Relaxed structures from a DFT study of the Ti vacancy on Si-terminated C49 TiSi2(021)

They can include metastable forms and reference structures, such as a clean host or a free molecule. Learned potentials proposed many of the starting structures, and made any amorphous part.

A slab (Si60Ti29), relaxed in r2SCAN with the first 35 atoms held:
89
Lattice="8.8173 7.6398 0 -8.8173 7.6398 0 0 0 24" pbc="T T F"
Si -1.763 3.046 6.5
Si 1.764 3.046 6.5
Si -3.527 10.686 6.5
Si 0 10.686 6.5
Si 3.527 10.686 6.5
Si -7.054 7.56 6.866
Si -3.527 7.56 6.866
Si 0 7.56 6.866
Si 3.527 7.56 6.866
Si 7.054 7.56 6.866
Ti -3.527 4.977 7.518
Ti 0 4.977 7.518
Ti 3.527 4.976 7.518
Ti -1.763 12.616 7.518
Ti 1.763 12.616 7.518
Ti 0 1.678 7.794
Ti -5.29 9.318 7.794
Ti -1.763 9.318 7.794
Ti 1.763 9.318 7.794
Ti 5.29 9.318 7.794
Si -5.29 6.735 8.446
Si -1.764 6.735 8.446
Si 1.764 6.735 8.446
Si 5.29 6.735 8.446
Si 0 14.375 8.446
Si -1.763 3.609 8.812
Si 1.763 3.609 8.812
Si -3.527 11.248 8.812
Si 0 11.248 8.812
Si 3.527 11.248 8.812
Si -7.054 9.022 9.653
Si -3.527 9.022 9.653
Si 0 9.022 9.653
Si 3.527 9.022 9.653
Si 7.054 9.022 9.653
Si -3.525 5.887 10.042
Si 0.002 5.886 10.037
Si 3.516 5.905 10.036
Si -1.751 13.54 10.04
Si 1.765 13.541 10.031
Ti -3.528 3.316 10.675
Ti 0.003 3.319 10.679
Ti 3.541 3.328 10.691
Ti -1.76 10.946 10.669
Ti 1.759 10.967 10.662
Ti 5.294 7.699 10.933
Ti -0.022 0.019 11.001
Ti -5.29 7.666 10.994
Ti -1.764 7.662 10.994
Ti 1.766 7.663 10.977
Si -5.296 5.078 11.63
Si -1.753 5.073 11.636
Si 1.785 5.084 11.641
Si 5.298 5.128 11.586
Si -0.003 12.723 11.626
Si -1.766 1.986 12.011
Si 1.759 1.976 11.984
Si -3.52 9.6 12.025
Si 0.028 9.595 11.984
Si 3.503 9.635 11.977
Si -7.088 7.388 12.818
Si -3.529 7.388 12.844
Si 0.035 7.375 12.816
Si 3.582 7.39 12.79
Si 6.944 7.428 12.93
Si -1.55 11.651 13.231
Si 3.468 4.13 13.296
Si -3.524 4.228 13.275
Si 0.022 4.192 13.282
Si 1.765 11.822 13.274
Ti 0.011 1.627 13.821
Ti -1.69 9.144 13.823
Ti -5.359 9.179 13.823
Ti 1.8 9.237 13.827
Ti 5.241 9.276 13.773
Si 5.473 5.206 14.026
Ti -5.302 6.032 14.103
Ti -1.758 6.022 14.105
Ti 1.768 6.02 14.116
Ti 0.011 13.611 14.102
Si -1.755 3.465 14.779
Si 1.753 3.455 14.828
Si 3.532 11.133 14.791
Si 0.088 11.054 14.856
Si 3.749 7.472 15.088
Si -7.132 7.646 15.119
Si -3.534 7.749 15.143
Si 0.043 7.66 15.114
Si 6.256 7.133 15.19

A slab (Si60Ti29), relaxed in r2SCAN with the first 35 atoms held:
89
Lattice="8.8173 7.6398 0 -8.8173 7.6398 0 0 0 24" pbc="T T F"
Si -1.763 3.046 6.5
Si 1.764 3.046 6.5
Si -3.527 10.686 6.5
Si 0 10.686 6.5
Si 3.527 10.686 6.5
Si -7.054 7.56 6.866
Si -3.527 7.56 6.866
Si 0 7.56 6.866
Si 3.527 7.56 6.866
Si 7.054 7.56 6.866
Ti -3.527 4.977 7.518
Ti 0 4.977 7.518
Ti 3.527 4.976 7.518
Ti -1.763 12.616 7.518
Ti 1.763 12.616 7.518
Ti 0 1.678 7.794
Ti -5.29 9.318 7.794
Ti -1.763 9.318 7.794
Ti 1.763 9.318 7.794
Ti 5.29 9.318 7.794
Si -5.29 6.735 8.446
Si -1.764 6.735 8.446
Si 1.764 6.735 8.446
Si 5.29 6.735 8.446
Si 0 14.375 8.446
Si -1.763 3.609 8.812
Si 1.763 3.609 8.812
Si -3.527 11.248 8.812
Si 0 11.248 8.812
Si 3.527 11.248 8.812
Si -7.054 9.022 9.653
Si -3.527 9.022 9.653
Si 0 9.022 9.653
Si 3.527 9.022 9.653
Si 7.054 9.022 9.653
Si -3.522 5.889 10.028
Si 0.002 5.893 10.034
Si 3.517 5.897 10.028
Si -1.768 13.534 10.03
Si 1.774 13.541 10.019
Ti -1.758 10.928 10.648
Ti 1.761 10.962 10.645
Ti -3.53 3.305 10.658
Ti 0.005 3.309 10.668
Ti 3.527 3.313 10.675
Ti 0 0.019 10.978
Ti -5.286 7.662 10.979
Ti -1.764 7.652 10.989
Ti 1.765 7.667 10.978
Ti 5.287 7.657 10.979
Si -5.302 5.069 11.625
Si -1.742 5.076 11.61
Si 1.764 5.082 11.631
Si 5.264 5.08 11.616
Si 0.019 12.715 11.613
Si -1.766 1.995 11.992
Si 1.766 1.967 12.003
Si -3.526 9.608 11.994
Si 0.086 9.635 12.044
Si 3.425 9.675 12.082
Si -7.063 7.367 12.823
Si -3.539 7.393 12.837
Si 7.055 7.416 12.832
Si 3.499 7.463 12.845
Si 0.035 7.467 12.856
Si -1.772 11.844 13.052
Si -3.481 4.211 13.205
Si 1.791 11.791 13.175
Si 0.011 4.202 13.274
Si 3.507 4.234 13.269
Ti 0.006 1.588 13.836
Ti -1.776 9.206 13.835
Ti 5.283 9.227 13.824
Ti -5.291 9.223 13.861
Ti -5.311 5.958 14.106
Ti -1.753 6.01 14.095
Ti 1.764 6.031 14.126
Ti 5.329 5.994 14.09
Ti -0.039 13.606 14.093
Si -1.757 3.494 14.795
Si 1.769 3.464 14.803
Si -3.603 11.02 14.8
Si 3.687 11.074 14.753
Si -7.082 7.613 15.125
Si -3.537 7.634 15.136
Si 0.022 7.749 15.147
Si 3.495 7.691 15.136
Si 7.059 7.692 15.132
Si -1.378 11.59 15.327

A slab (Si60Ti29), relaxed in r2SCAN with the first 35 atoms held:
89
Lattice="8.8173 7.6398 0 -8.8173 7.6398 0 0 0 24" pbc="T T F"
Si -1.763 3.046 6.5
Si 1.764 3.046 6.5
Si -3.527 10.686 6.5
Si 0 10.686 6.5
Si 3.527 10.686 6.5
Si -7.054 7.56 6.866
Si -3.527 7.56 6.866
Si 0 7.56 6.866
Si 3.527 7.56 6.866
Si 7.054 7.56 6.866
Ti -3.527 4.977 7.518
Ti 0 4.977 7.518
Ti 3.527 4.976 7.518
Ti -1.763 12.616 7.518
Ti 1.763 12.616 7.518
Ti 0 1.678 7.794
Ti -5.29 9.318 7.794
Ti -1.763 9.318 7.794
Ti 1.763 9.318 7.794
Ti 5.29 9.318 7.794
Si -5.29 6.735 8.446
Si -1.764 6.735 8.446
Si 1.764 6.735 8.446
Si 5.29 6.735 8.446
Si 0 14.375 8.446
Si -1.763 3.609 8.812
Si 1.763 3.609 8.812
Si -3.527 11.248 8.812
Si 0 11.248 8.812
Si 3.527 11.248 8.812
Si -7.054 9.022 9.653
Si -3.527 9.022 9.653
Si 0 9.022 9.653
Si 3.527 9.022 9.653
Si 7.054 9.022 9.653
Si -3.521 5.899 10.044
Si 0.001 5.891 10.041
Si 3.52 5.891 10.016
Si -1.764 13.543 10.002
Si 1.769 13.54 10.017
Ti -3.518 3.316 10.69
Ti -0.007 3.309 10.683
Ti 3.52 3.323 10.673
Ti -1.76 10.989 10.693
Ti 1.77 10.974 10.669
Ti 5.305 7.671 10.949
Ti -5.316 7.664 11.008
Ti -1.752 7.66 10.991
Ti 1.787 7.659 11.001
Ti 8.78 7.659 10.99
Si -5.282 5.093 11.631
Si -1.756 5.081 11.644
Si 1.759 5.075 11.634
Si 0.041 12.789 11.647
Si 5.262 5.163 11.65
Si -1.763 1.874 12.006
Si 1.738 1.93 11.996
Si -3.527 9.627 11.98
Si 0.026 9.623 11.978
Si 3.519 9.598 11.974
Si 3.665 7.336 12.828
Si -3.525 7.431 12.831
Si 0.037 7.422 12.834
Si -7.222 7.296 12.873
Si 6.956 7.202 12.956
Si -1.761 11.792 13.092
Si 3.548 4.223 13.232
Si 1.748 11.909 13.242
Si 0.02 4.213 13.292
Si -3.525 4.255 13.295
Ti -1.731 9.246 13.793
Ti -5.317 9.266 13.779
Ti 1.81 9.307 13.827
Ti 5.265 9.309 13.784
Ti -0.019 1.602 13.874
Ti -5.303 6.106 14.134
Ti -1.745 6.081 14.122
Ti 1.813 6.058 14.121
Si -1.756 3.532 14.794
Si 1.817 3.503 14.78
Si -3.584 10.929 14.816
Si 0.018 11.062 14.793
Si 3.489 11.202 14.78
Si 3.868 7.457 15.122
Si -7.19 7.594 15.14
Si 0.073 7.745 15.126
Si -3.542 7.782 15.118
Si 6.413 7.505 15.255
Ti -1.871 12.628 15.31

A slab (Si60Ti29), relaxed in r2SCAN with the first 35 atoms held:
89
Lattice="8.8173 7.6398 0 -8.8173 7.6398 0 0 0 24" pbc="T T F"
Si -1.763 3.046 6.5
Si 1.764 3.046 6.5
Si -3.527 10.686 6.5
Si 0 10.686 6.5
Si 3.527 10.686 6.5
Si -7.054 7.56 6.866
Si -3.527 7.56 6.866
Si 0 7.56 6.866
Si 3.527 7.56 6.866
Si 7.054 7.56 6.866
Ti -3.527 4.977 7.518
Ti 0 4.977 7.518
Ti 3.527 4.976 7.518
Ti -1.763 12.616 7.518
Ti 1.763 12.616 7.518
Ti 0 1.678 7.794
Ti -5.29 9.318 7.794
Ti -1.763 9.318 7.794
Ti 1.763 9.318 7.794
Ti 5.29 9.318 7.794
Si -5.29 6.735 8.446
Si -1.764 6.735 8.446
Si 1.764 6.735 8.446
Si 5.29 6.735 8.446
Si 0 14.375 8.446
Si -1.763 3.609 8.812
Si 1.763 3.609 8.812
Si -3.527 11.248 8.812
Si 0 11.248 8.812
Si 3.527 11.248 8.812
Si -7.054 9.022 9.653
Si -3.527 9.022 9.653
Si 0 9.022 9.653
Si 3.527 9.022 9.653
Si 7.054 9.022 9.653
Si 3.525 5.907 10.048
Si -1.765 13.52 10.019
Si 1.78 13.522 10.001
Si -3.534 5.876 10.052
Si -0.017 5.905 10.073
Ti 1.77 10.954 10.576
Ti -3.535 3.292 10.672
Ti 0.008 3.316 10.676
Ti 3.52 3.34 10.689
Ti -1.765 10.935 10.68
Ti 0.01 0.037 10.896
Ti -5.321 7.646 10.994
Ti -1.774 7.667 11.027
Ti 1.77 7.681 11.021
Ti 5.316 7.663 10.992
Si -5.318 5.021 11.647
Si 5.3 5.082 11.65
Si 0.027 12.78 11.628
Si -1.798 5.063 11.657
Si 1.758 5.104 11.659
Si -1.737 1.937 11.957
Si 1.767 1.934 11.976
Si -3.588 9.593 11.984
Si 3.431 9.644 12.075
Si 0.096 9.729 12.118
Si -7.211 7.297 12.815
Si 7.231 7.291 12.804
Si -3.629 7.36 12.834
Si 3.574 7.39 12.85
Si 0.015 7.538 12.954
Si 1.716 11.574 13.073
Si -1.685 11.841 13.089
Si -0.017 4.25 13.292
Si 3.525 4.293 13.309
Si -3.642 4.107 13.353
Ti 0.013 1.647 13.769
Ti -1.89 9.2 13.797
Ti 5.439 9.161 13.781
Ti -5.381 9.242 13.867
Ti -5.447 5.933 14.113
Ti -1.846 6.018 14.106
Ti 1.754 6.116 14.146
Ti 5.461 6.008 14.16
Si 3.293 10.463 14.667
Si -1.783 3.473 14.769
Si 1.772 3.513 14.796
Ti 0.664 9.987 14.813
Si -3.652 10.934 14.789
Si -7.519 7.326 15.094
Si 7.487 7.454 15.093
Si -3.698 7.599 15.135
Si 3.522 7.919 15.132
Si -0.234 7.667 15.28
Si -1.479 11.486 15.382

A slab (Si60Ti29), relaxed in r2SCAN with the first 35 atoms held:
89
Lattice="8.8173 7.6398 0 -8.8173 7.6398 0 0 0 24" pbc="T T F"
Si -1.763 3.046 6.5
Si 1.764 3.046 6.5
Si -3.527 10.686 6.5
Si 0 10.686 6.5
Si 3.527 10.686 6.5
Si -7.054 7.56 6.866
Si -3.527 7.56 6.866
Si 0 7.56 6.866
Si 3.527 7.56 6.866
Si 7.054 7.56 6.866
Ti -3.527 4.977 7.518
Ti 0 4.977 7.518
Ti 3.527 4.976 7.518
Ti -1.763 12.616 7.518
Ti 1.763 12.616 7.518
Ti 0 1.678 7.794
Ti -5.29 9.318 7.794
Ti -1.763 9.318 7.794
Ti 1.763 9.318 7.794
Ti 5.29 9.318 7.794
Si -5.29 6.735 8.446
Si -1.764 6.735 8.446
Si 1.764 6.735 8.446
Si 5.29 6.735 8.446
Si 0 14.375 8.446
Si -1.763 3.609 8.812
Si 1.763 3.609 8.812
Si -3.527 11.248 8.812
Si 0 11.248 8.812
Si 3.527 11.248 8.812
Si -7.054 9.022 9.653
Si -3.527 9.022 9.653
Si 0 9.022 9.653
Si 3.527 9.022 9.653
Si 7.054 9.022 9.653
Si -3.527 5.894 10.041
Si 0.002 5.902 10.035
Si 3.531 5.903 10.037
Si -1.767 13.543 10.037
Si 1.761 13.542 10.035
Ti -3.527 3.317 10.683
Ti 0.001 3.327 10.66
Ti 3.54 3.335 10.672
Ti -1.777 10.974 10.672
Ti 1.763 10.967 10.66
Ti -0.032 0.031 11.01
Ti -5.294 7.666 10.993
Ti -1.76 7.666 10.993
Ti 1.796 7.671 11.01
Ti 5.29 7.678 11.009
Si -5.297 5.086 11.627
Si -1.757 5.086 11.628
Si 1.761 5.1 11.62
Si 5.29 5.133 11.63
Si 0.003 12.739 11.62
Si -1.75 1.957 11.976
Si 1.771 2.011 11.987
Si -3.527 9.605 11.978
Si 3.514 9.597 11.976
Si -0.008 9.651 11.987
Si -7.071 7.437 12.817
Si -3.527 7.411 12.836
Si 0.017 7.436 12.817
Si 3.619 7.469 13.039
Si 6.962 7.469 13.039
Si 3.525 4.189 13.231
Si -1.762 11.829 13.232
Si -0.007 4.212 13.267
Si -3.527 4.258 13.265
Si 1.77 11.852 13.267
Ti -0.005 1.643 13.793
Ti -5.298 9.261 13.834
Ti -1.756 9.261 13.834
Ti 1.769 9.283 13.793
Ti 5.29 9.38 13.763
Ti 1.767 5.997 14.088
Ti -5.31 6.06 14.104
Ti -1.744 6.059 14.105
Ti -0.003 13.636 14.088
Si 1.755 3.45 14.731
Si 0.008 11.089 14.731
Si -1.765 3.488 14.761
Si 3.529 11.129 14.762
Si -3.527 11.186 14.817
Si 4.122 5.819 15.027
Si 6.458 5.821 15.026
Si -7.133 7.693 15.112
Si -3.527 7.71 15.132
Si 0.079 7.693 15.111

A slab (Si60Ti29), relaxed in r2SCAN with the first 35 atoms held:
89
Lattice="8.8173 7.6398 0 -8.8173 7.6398 0 0 0 24" pbc="T T F"
Si -1.763 3.046 6.5
Si 1.764 3.046 6.5
Si -3.527 10.686 6.5
Si 0 10.686 6.5
Si 3.527 10.686 6.5
Si -7.054 7.56 6.866
Si -3.527 7.56 6.866
Si 0 7.56 6.866
Si 3.527 7.56 6.866
Si 7.054 7.56 6.866
Ti -3.527 4.977 7.518
Ti 0 4.977 7.518
Ti 3.527 4.976 7.518
Ti -1.763 12.616 7.518
Ti 1.763 12.616 7.518
Ti 0 1.678 7.794
Ti -5.29 9.318 7.794
Ti -1.763 9.318 7.794
Ti 1.763 9.318 7.794
Ti 5.29 9.318 7.794
Si -5.29 6.735 8.446
Si -1.764 6.735 8.446
Si 1.764 6.735 8.446
Si 5.29 6.735 8.446
Si 0 14.375 8.446
Si -1.763 3.609 8.812
Si 1.763 3.609 8.812
Si -3.527 11.248 8.812
Si 0 11.248 8.812
Si 3.527 11.248 8.812
Si -7.054 9.022 9.653
Si -3.527 9.022 9.653
Si 0 9.022 9.653
Si 3.527 9.022 9.653
Si 7.054 9.022 9.653
Si -3.507 5.896 10.028
Si -1.778 13.534 10.007
Si 1.78 13.552 10.005
Si -0.007 5.892 10.069
Si 3.533 5.89 10.053
Ti 1.752 10.957 10.578
Ti -3.537 3.298 10.672
Ti -0.003 3.3 10.688
Ti 3.53 3.314 10.691
Ti -1.738 10.953 10.683
Ti 0.012 0.034 10.944
Ti -5.305 7.673 10.988
Ti -1.757 7.663 11.026
Ti 1.753 7.673 11.003
Ti 5.3 7.67 10.976
Si -5.278 5.091 11.61
Si 1.761 5.075 11.644
Si 5.319 5.076 11.645
Si -0.025 12.791 11.59
Si -1.788 5.053 11.652
Si -1.767 1.921 11.991
Si 1.759 1.947 12.016
Si -3.512 9.604 11.987
Si 3.413 9.663 12.049
Si 0.118 9.639 12.068
Si 7.157 7.282 12.789
Si -3.591 7.379 12.828
Si 3.531 7.439 12.809
Si -7.125 7.4 12.941
Si 1.797 11.699 12.92
Si 0.013 7.476 13.032
Si -3.619 4.157 13.303
Si -0.009 4.234 13.314
Si 3.538 4.238 13.302
Si -1.54 11.784 13.251
Ti -0.011 1.595 13.835
Ti 5.318 9.226 13.826
Ti -5.276 9.288 13.829
Ti -1.797 9.264 13.857
Ti -5.414 5.93 14.091
Ti -1.869 5.999 14.057
Ti 1.825 6.068 14.074
Ti 5.284 6.079 14.068
Si 3.116 10.531 14.676
Si -3.417 11.136 14.69
Si -1.807 3.492 14.771
Si 1.769 3.474 14.794
Si 1 8.904 14.842
Ti 0.71 11.527 15.044
Si 0.754 14.225 15.037
Si -3.619 7.619 15.127
Si 7.23 7.59 15.117
Si 3.401 7.896 15.144
Si -1.447 12.794 15.413

A slab (Si60Ti29), relaxed in r2SCAN with the first 35 atoms held:
89
Lattice="8.8173 7.6398 0 -8.8173 7.6398 0 0 0 24" pbc="T T F"
Si -1.763 3.046 6.5
Si 1.764 3.046 6.5
Si -3.527 10.686 6.5
Si 0 10.686 6.5
Si 3.527 10.686 6.5
Si -7.054 7.56 6.866
Si -3.527 7.56 6.866
Si 0 7.56 6.866
Si 3.527 7.56 6.866
Si 7.054 7.56 6.866
Ti -3.527 4.977 7.518
Ti 0 4.977 7.518
Ti 3.527 4.976 7.518
Ti -1.763 12.616 7.518
Ti 1.763 12.616 7.518
Ti 0 1.678 7.794
Ti -5.29 9.318 7.794
Ti -1.763 9.318 7.794
Ti 1.763 9.318 7.794
Ti 5.29 9.318 7.794
Si -5.29 6.735 8.446
Si -1.764 6.735 8.446
Si 1.764 6.735 8.446
Si 5.29 6.735 8.446
Si 0 14.375 8.446
Si -1.763 3.609 8.812
Si 1.763 3.609 8.812
Si -3.527 11.248 8.812
Si 0 11.248 8.812
Si 3.527 11.248 8.812
Si -7.054 9.022 9.653
Si -3.527 9.022 9.653
Si 0 9.022 9.653
Si 3.527 9.022 9.653
Si 7.054 9.022 9.653
Si -3.529 5.894 10.041
Si 0 5.893 10.041
Si 3.53 5.894 10.041
Si -1.764 13.526 10.021
Si 1.764 13.526 10.021
Ti -3.521 3.324 10.666
Ti 0 3.313 10.678
Ti 3.522 3.324 10.666
Ti -1.757 10.966 10.678
Ti 1.757 10.965 10.678
Ti 0 0.027 10.924
Ti -5.313 7.662 10.997
Ti -1.774 7.66 10.989
Ti 1.774 7.66 10.989
Ti 5.313 7.662 10.997
Si -5.299 5.081 11.631
Si -1.764 5.082 11.635
Si 1.764 5.082 11.635
Si 5.299 5.081 11.632
Si 0 12.772 11.678
Si -1.761 1.949 11.991
Si 1.761 1.949 11.991
Si 0 9.625 12.001
Si -3.542 9.659 11.998
Si 3.542 9.659 11.998
Si -7.181 7.327 12.829
Si 7.181 7.327 12.829
Si -3.56 7.432 12.826
Si 0 7.407 12.827
Si 3.56 7.432 12.826
Si -3.536 4.211 13.276
Si 0 4.222 13.296
Si 3.536 4.212 13.276
Si -1.726 11.835 13.287
Si 1.726 11.835 13.287
Ti 0 1.6 13.803
Ti -1.796 9.232 13.801
Ti 1.797 9.232 13.801
Ti -5.326 9.254 13.828
Ti 5.326 9.254 13.828
Ti -5.345 6.03 14.126
Ti 5.345 6.03 14.126
Ti -1.775 6.051 14.115
Ti 1.775 6.052 14.115
Si -1.782 3.495 14.793
Si 1.782 3.495 14.793
Si 0 10.995 14.821
Si -3.518 11.13 14.772
Si 3.518 11.129 14.772
Si -7.414 7.4 15.117
Si 7.414 7.4 15.118
Si -3.593 7.675 15.122
Si 0 7.736 15.12
Si 3.593 7.675 15.122

A slab (Si60Ti29), relaxed in r2SCAN with the first 35 atoms held:
89
Lattice="8.8173 7.6398 0 -8.8173 7.6398 0 0 0 24" pbc="T T F"
Si -1.763 3.046 6.5
Si 1.764 3.046 6.5
Si -3.527 10.686 6.5
Si 0 10.686 6.5
Si 3.527 10.686 6.5
Si -7.054 7.56 6.866
Si -3.527 7.56 6.866
Si 0 7.56 6.866
Si 3.527 7.56 6.866
Si 7.054 7.56 6.866
Ti -3.527 4.977 7.518
Ti 0 4.977 7.518
Ti 3.527 4.976 7.518
Ti -1.763 12.616 7.518
Ti 1.763 12.616 7.518
Ti 0 1.678 7.794
Ti -5.29 9.318 7.794
Ti -1.763 9.318 7.794
Ti 1.763 9.318 7.794
Ti 5.29 9.318 7.794
Si -5.29 6.735 8.446
Si -1.764 6.735 8.446
Si 1.764 6.735 8.446
Si 5.29 6.735 8.446
Si 0 14.375 8.446
Si -1.763 3.609 8.812
Si 1.763 3.609 8.812
Si -3.527 11.248 8.812
Si 0 11.248 8.812
Si 3.527 11.248 8.812
Si -7.054 9.022 9.653
Si -3.527 9.022 9.653
Si 0 9.022 9.653
Si 3.527 9.022 9.653
Si 7.054 9.022 9.653
Si -3.527 5.892 10.041
Si 0.002 5.893 10.041
Si 3.526 5.886 10.021
Si -1.763 13.526 10.021
Si 1.762 13.533 10.041
Ti -3.527 3.312 10.678
Ti -0.005 3.323 10.666
Ti 3.534 3.326 10.678
Ti -1.77 10.966 10.678
Ti 1.769 10.963 10.666
Ti 5.29 7.667 10.925
Ti -0.022 0.021 10.997
Ti -5.3 7.659 10.989
Ti -1.753 7.659 10.989
Ti 1.786 7.661 10.997
Si -5.29 5.081 11.635
Si -1.764 5.081 11.635
Si 1.771 5.081 11.632
Si -0.007 12.721 11.631
Si 5.29 5.132 11.677
Si -1.766 1.948 11.99
Si 1.749 2.02 11.999
Si -3.527 9.623 12.001
Si 3.529 9.588 11.99
Si 0.015 9.658 11.998
Si 3.653 7.325 12.829
Si 6.927 7.325 12.829
Si -7.086 7.432 12.827
Si -3.527 7.406 12.827
Si 0.033 7.431 12.827
Si -3.527 4.22 13.295
Si 0.009 4.21 13.276
Si 3.564 4.196 13.289
Si -1.799 11.836 13.285
Si 1.755 11.85 13.276
Ti -0.036 1.612 13.827
Ti -5.322 9.231 13.803
Ti -1.731 9.232 13.803
Ti 5.29 9.238 13.802
Ti 1.8 9.252 13.827
Ti -5.302 6.049 14.116
Ti -1.752 6.049 14.116
Ti 1.817 6.028 14.126
Ti -0.054 13.669 14.126
Si -1.745 3.492 14.792
Si 1.772 3.487 14.772
Si -3.526 10.996 14.815
Si -0.009 11.129 14.771
Si 3.509 11.132 14.792
Si 3.889 7.396 15.118
Si 6.693 7.397 15.118
Si -7.119 7.673 15.123
Si -3.527 7.73 15.12
Si 0.066 7.673 15.123

A slab (Si60Ti29), relaxed in r2SCAN with the first 35 atoms held:
89
Lattice="8.8173 7.6398 0 -8.8173 7.6398 0 0 0 24" pbc="T T F"
Si -1.763 3.046 6.5
Si 1.764 3.046 6.5
Si -3.527 10.686 6.5
Si 0 10.686 6.5
Si 3.527 10.686 6.5
Si -7.054 7.56 6.866
Si -3.527 7.56 6.866
Si 0 7.56 6.866
Si 3.527 7.56 6.866
Si 7.054 7.56 6.866
Ti -3.527 4.977 7.518
Ti 0 4.977 7.518
Ti 3.527 4.976 7.518
Ti -1.763 12.616 7.518
Ti 1.763 12.616 7.518
Ti 0 1.678 7.794
Ti -5.29 9.318 7.794
Ti -1.763 9.318 7.794
Ti 1.763 9.318 7.794
Ti 5.29 9.318 7.794
Si -5.29 6.735 8.446
Si -1.764 6.735 8.446
Si 1.764 6.735 8.446
Si 5.29 6.735 8.446
Si 0 14.375 8.446
Si -1.763 3.609 8.812
Si 1.763 3.609 8.812
Si -3.527 11.248 8.812
Si 0 11.248 8.812
Si 3.527 11.248 8.812
Si -7.054 9.022 9.653
Si -3.527 9.022 9.653
Si 0 9.022 9.653
Si 3.527 9.022 9.653
Si 7.054 9.022 9.653
Si -3.517 5.885 10.034
Si -1.776 13.529 10.019
Si 1.778 13.542 10.009
Si -0.008 5.882 10.062
Si 3.541 5.883 10.061
Ti 1.756 10.953 10.58
Ti -3.533 3.304 10.675
Ti -0.001 3.302 10.687
Ti 3.533 3.312 10.694
Ti -1.738 10.959 10.68
Ti 0.01 0.034 10.945
Ti -5.31 7.664 10.992
Ti -1.773 7.651 11.003
Ti 1.763 7.665 10.979
Ti 5.292 7.668 10.984
Si -5.285 5.078 11.609
Si -0.006 12.788 11.6
Si -1.779 5.062 11.655
Si 1.77 5.077 11.651
Si 5.32 5.076 11.657
Si -1.77 1.932 11.991
Si 1.763 1.958 12.021
Si -3.509 9.595 11.986
Si 0.095 9.637 12.048
Si 3.43 9.665 12.054
Si 7.157 7.302 12.792
Si -3.581 7.358 12.828
Si 3.501 7.455 12.838
Si -7.15 7.397 12.917
Si 0.026 7.462 12.864
Si 1.815 11.562 12.958
Si 0.002 4.235 13.3
Si 3.559 4.246 13.34
Si -1.438 11.759 13.312
Si -3.621 4.161 13.35
Ti -0.014 1.609 13.833
Ti -1.802 9.193 13.839
Ti 5.315 9.218 13.823
Ti -5.262 9.279 13.825
Ti -5.409 5.938 14.082
Ti -1.777 6.039 14.114
Ti 1.766 6.061 14.129
Ti 5.311 6.086 14.082
Si 3.286 10.804 14.734
Si -3.357 11.146 14.697
Si -1.778 3.512 14.787
Si 1.773 3.45 14.788
Si -3.646 7.606 15.122
Si 7.177 7.668 15.111
Si 3.417 7.856 15.124
Ti 0.9 11.918 15.123
Si 0.779 14.459 15.071
Si 0.065 7.85 15.155
Si -1.376 12.891 15.428

A slab (Si60Ti29), relaxed in r2SCAN with the first 35 atoms held:
89
Lattice="8.8173 7.6398 0 -8.8173 7.6398 0 0 0 24" pbc="T T F"
Si -1.763 3.046 6.5
Si 1.764 3.046 6.5
Si -3.527 10.686 6.5
Si 0 10.686 6.5
Si 3.527 10.686 6.5
Si -7.054 7.56 6.866
Si -3.527 7.56 6.866
Si 0 7.56 6.866
Si 3.527 7.56 6.866
Si 7.054 7.56 6.866
Ti -3.527 4.977 7.518
Ti 0 4.977 7.518
Ti 3.527 4.976 7.518
Ti -1.763 12.616 7.518
Ti 1.763 12.616 7.518
Ti 0 1.678 7.794
Ti -5.29 9.318 7.794
Ti -1.763 9.318 7.794
Ti 1.763 9.318 7.794
Ti 5.29 9.318 7.794
Si -5.29 6.735 8.446
Si -1.764 6.735 8.446
Si 1.764 6.735 8.446
Si 5.29 6.735 8.446
Si 0 14.375 8.446
Si -1.763 3.609 8.812
Si 1.763 3.609 8.812
Si -3.527 11.248 8.812
Si 0 11.248 8.812
Si 3.527 11.248 8.812
Si -7.054 9.022 9.653
Si -3.527 9.022 9.653
Si 0 9.022 9.653
Si 3.527 9.022 9.653
Si 7.054 9.022 9.653
Si -3.531 5.896 10.03
Si -1.752 13.523 10.029
Si 1.758 13.534 10.022
Si 0.002 5.903 10.062
Si 3.534 5.902 10.056
Ti -1.766 10.934 10.642
Ti 1.77 10.963 10.613
Ti -3.528 3.314 10.651
Ti 0.013 3.32 10.685
Ti 3.513 3.318 10.662
Ti 0.018 0.021 10.976
Ti -5.345 7.653 11.002
Ti -1.771 7.67 10.992
Ti 1.779 7.68 11.009
Ti 5.314 7.668 11.004
Si -5.311 5.071 11.61
Si -1.785 5.075 11.644
Si 5.304 5.073 11.611
Si 0.02 12.754 11.639
Si 1.774 5.086 11.65
Si -3.576 9.619 11.949
Si 1.763 1.882 11.978
Si -1.746 1.957 11.966
Si 0.086 9.708 12.105
Si 3.463 9.694 12.062
Si -3.591 7.386 12.787
Si 7.178 7.418 12.933
Si 0.028 7.48 12.874
Si 3.54 7.512 12.934
Si 1.838 11.511 13.121
Si -3.591 4.18 13.225
Si -7.217 7.412 13.185
Si -1.667 11.69 13.159
Si 3.541 4.236 13.288
Si 0.003 4.293 13.291
Ti -1.916 9.167 13.744
Ti -0.005 1.743 13.804
Ti -5.31 9.275 13.815
Ti 5.391 9.275 13.765
Ti -5.298 5.967 14.043
Ti 5.393 5.979 14.026
Ti -1.78 6.08 14.083
Ti 1.782 6.099 14.117
Si -1.808 3.527 14.746
Si -3.434 11.075 14.718
Si 1.773 3.501 14.772
Ti 0.211 10.565 14.848
Si 2.04 8.775 14.935
Si 1.151 13.063 14.921
Si 8.308 7.204 15.088
Si -3.664 7.611 15.098
Si -0.154 7.856 15.247
Si 3.914 7.565 15.332
Si -1.34 12.577 15.361
